Relaxed structures: Fm-3m KCl(110) on Pmn21 Ag3PS4(100)

3 cells of KCl(110) on 2 of Ag3PS4(100), with [001] along [001]; the film is strained by +4.0% and +3.6% in the plane and −2.5% along its normal. The learned potential PET-MAD placed the film on the substrate, for up to three pairs of terminations. DFT then relaxed up to 6 Å on each side of the interface, with the rest of the substrate held and the rest of the film rigid, and the same atoms of each slab alone.

The interface (36 Ag, 27 Cl, 27 K, 12 P and 48 S atoms), relaxed in r2SCAN+rVV10:
150
Lattice="6.4887 0 0 0 13.7094 0 0 0 56" pbc="T T F"
S 2.306 4.721 7.319
S 2.306 11.575 7.319
Ag 2.639 2.482 7.933
Ag 2.639 9.336 7.933
S 5.258 5.432 8.651
S 5.258 12.287 8.651
P 3.236 5.496 8.941
P 3.236 12.351 8.941
S 2.385 0.536 9.199
S 2.385 7.39 9.199
Ag 6.286 0.552 9.619
Ag 6.286 7.407 9.619
S 2.688 4.559 10.723
S 2.688 11.413 10.723
Ag 3.548 2.122 10.782
Ag 3.548 8.976 10.782
Ag 0.139 4.883 10.892
Ag 0.139 11.738 10.892
S 5.987 2.406 11.206
S 5.987 9.261 11.206
P 0.167 1.339 12.86
S 2.207 1.321 12.86
Ag 3.223 5.852 12.86
S 5.789 6.331 12.86
P 0.167 8.193 12.86
S 2.207 8.176 12.86
Ag 3.223 12.707 12.86
S 5.789 13.186 12.86
S 6.021 2.363 14.535
Ag 0.337 4.81 14.547
S 6.021 9.218 14.535
Ag 0.337 11.664 14.547
Ag 3.581 2.045 14.952
S 2.776 4.492 14.963
Ag 3.581 8.9 14.952
S 2.776 11.346 14.963
S 2.545 0.523 16.639
Ag 6.468 1.003 16.639
P 3.411 5.516 16.639
S 5.451 5.534 16.639
S 2.545 7.378 16.639
Ag 6.468 7.857 16.639
P 3.411 12.371 16.639
S 5.451 12.388 16.639
Ag 3.581 2.045 18.325
S 2.776 4.492 18.314
Ag 3.581 8.9 18.325
S 2.776 11.346 18.314
S 6.021 2.363 18.742
Ag 0.337 4.81 18.73
S 6.021 9.218 18.742
Ag 0.337 11.664 18.73
P 0.167 1.339 20.417
S 2.207 1.321 20.417
Ag 3.223 5.852 20.417
S 5.789 6.331 20.417
P 0.167 8.193 20.417
S 2.207 8.176 20.417
Ag 3.223 12.707 20.417
S 5.789 13.186 20.417
S 6.021 2.363 22.092
Ag 0.337 4.81 22.104
S 6.021 9.218 22.092
Ag 0.337 11.664 22.104
Ag 3.581 2.045 22.509
S 2.776 4.492 22.521
Ag 3.581 8.9 22.509
S 2.776 11.346 22.521
Ag 0.185 7.485 23.851
Ag 0.095 0.839 24.063
P 3.402 5.484 24.224
P 3.412 12.347 24.221
S 5.455 12.298 24.231
S 2.631 0.548 24.262
S 5.444 5.325 24.278
S 2.695 7.411 24.273
S 2.635 4.552 25.916
S 2.739 11.379 25.927
S 6.147 8.83 26.009
S 5.988 2.213 26.13
Ag 3.438 2.136 26.166
Ag 3.619 8.975 26.187
Ag 0.21 11.387 26.285
Ag 0.046 4.726 26.518
Ag 3.533 6.314 27.508
Ag 3.407 13.296 27.507
P 6.478 1.312 27.942
P 0.186 8.256 27.923
S 5.885 13.051 28.056
S 2.026 1.549 28.306
S 2.21 8.33 28.285
S 5.949 6.319 28.404
Ag 1.015 4.088 29.092
S 5.735 9.652 29.074
S 5.488 2.336 29.378
Ag 1.223 10.659 30.169
K 5.2 13.265 31.232
Cl 1.996 12.759 31.295
Cl 1.916 4.309 31.491
K 5.063 4.291 31.623
K 4.972 8.57 31.785
Cl 1.842 8.692 31.906
K 1.867 1.74 33.369
Cl 5.109 1.802 33.515
Cl 5.155 11.037 33.629
K 1.832 6.372 33.786
Cl 5.087 6.351 33.825
K 1.906 10.986 33.801
Cl 1.865 4.005 35.761
K 5.109 4.022 35.833
Cl 1.877 13.321 35.785
K 5.122 13.285 35.774
Cl 1.887 8.676 35.905
K 5.132 8.713 35.85
K 1.877 1.817 37.966
Cl 5.121 1.817 37.966
K 1.877 6.386 37.966
Cl 5.121 6.386 37.966
K 1.877 10.956 37.966
Cl 5.121 10.956 37.966
Cl 1.877 4.102 40.118
K 5.121 4.102 40.118
Cl 1.877 8.671 40.118
K 5.121 8.671 40.118
Cl 1.877 13.241 40.118
K 5.121 13.241 40.118
K 1.877 1.817 42.269
Cl 5.121 1.817 42.269
K 1.877 6.386 42.269
Cl 5.121 6.386 42.269
K 1.877 10.956 42.269
Cl 5.121 10.956 42.269
Cl 1.877 4.102 44.421
K 5.121 4.102 44.421
Cl 1.877 8.671 44.421
K 5.121 8.671 44.421
Cl 1.877 13.241 44.421
K 5.121 13.241 44.421
K 1.883 1.819 46.625
Cl 5.121 1.817 46.605
K 1.883 6.389 46.625
Cl 5.121 6.386 46.605
K 1.883 10.958 46.625
Cl 5.121 10.956 46.605
K 5.121 4.098 48.61
K 5.121 8.668 48.61
K 5.121 13.238 48.61
Cl 1.879 4.105 48.668
Cl 1.879 8.675 48.668
Cl 1.879 13.245 48.668

The strained slab of Fm-3m KCl(110) alone (27 Cl and 27 K atoms), relaxed in r2SCAN+rVV10:
54
Lattice="6.4887 0 0 0 13.7094 0 0 0 30.24" pbc="T T F"
Cl 1.874 4.102 6.575
K 5.116 4.096 6.639
Cl 1.874 8.672 6.575
K 5.116 8.666 6.639
Cl 1.874 13.242 6.575
K 5.116 13.236 6.639
K 1.874 1.816 8.615
Cl 5.116 1.815 8.645
K 1.874 6.386 8.615
Cl 5.116 6.384 8.645
K 1.874 10.955 8.615
Cl 5.116 10.954 8.645
Cl 1.871 4.101 10.817
K 5.118 4.099 10.832
Cl 1.871 8.671 10.817
K 5.118 8.669 10.832
Cl 1.871 13.24 10.817
K 5.118 13.239 10.832
K 1.874 1.815 12.963
Cl 5.119 1.815 12.963
K 1.874 6.385 12.963
Cl 5.119 6.385 12.963
K 1.874 10.955 12.963
Cl 5.119 10.955 12.963
Cl 1.874 4.1 15.115
K 5.119 4.1 15.115
Cl 1.874 8.67 15.115
K 5.119 8.67 15.115
Cl 1.874 13.24 15.115
K 5.119 13.24 15.115
K 1.874 1.815 17.266
Cl 5.119 1.815 17.266
K 1.874 6.385 17.266
Cl 5.119 6.385 17.266
K 1.874 10.955 17.266
Cl 5.119 10.955 17.266
Cl 1.874 4.1 19.418
K 5.119 4.1 19.418
Cl 1.874 8.67 19.418
K 5.119 8.67 19.418
Cl 1.874 13.24 19.418
K 5.119 13.24 19.418
K 1.88 1.817 21.622
Cl 5.119 1.815 21.602
K 1.88 6.387 21.622
Cl 5.119 6.385 21.602
K 1.88 10.957 21.622
Cl 5.119 10.955 21.602
K 5.119 4.096 23.607
K 5.119 8.666 23.607
K 5.119 13.236 23.607
Cl 1.876 4.104 23.665
Cl 1.876 8.674 23.665
Cl 1.876 13.243 23.665
